Relaxed point defects in ReOs3B4 (P-6m2)

Each is one defect in a periodic cell, named by the atoms that it adds and removes. Nearby atoms may have rearranged, and its site needn't be the most stable one. Unless it was free, the lattice is the bulk crystal's, which may come from another functional.

One interstitial H atom (B8HOs6Re2), relaxed in r2SCAN with the lattice free:
17
Lattice="2.9107 5.0353 -0.0006 2.9053 -5.0321 0 0.0006 0.0003 -5.7577" pbc="T T T"
Os 4.352 -2.482 -5.732
Os 2.933 -0.024 -5.732
Re 5.771 -0.024 -5.732
Os 4.356 2.513 -5.724
H 1.458 0.84 -5.33
B 2.873 -3.355 -4.275
B 1.437 -0.869 -4.275
B 4.36 -0.839 -4.273
B 2.934 1.692 -4.265
Os 4.354 -2.521 -2.852
Os 2.9 -0.003 -2.852
Re 5.812 -0.001 -2.851
Os 4.358 2.514 -2.841
B 2.889 -3.362 -1.414
B 1.44 -0.852 -1.414
B 4.359 -0.84 -1.445
B 2.915 1.681 -1.423
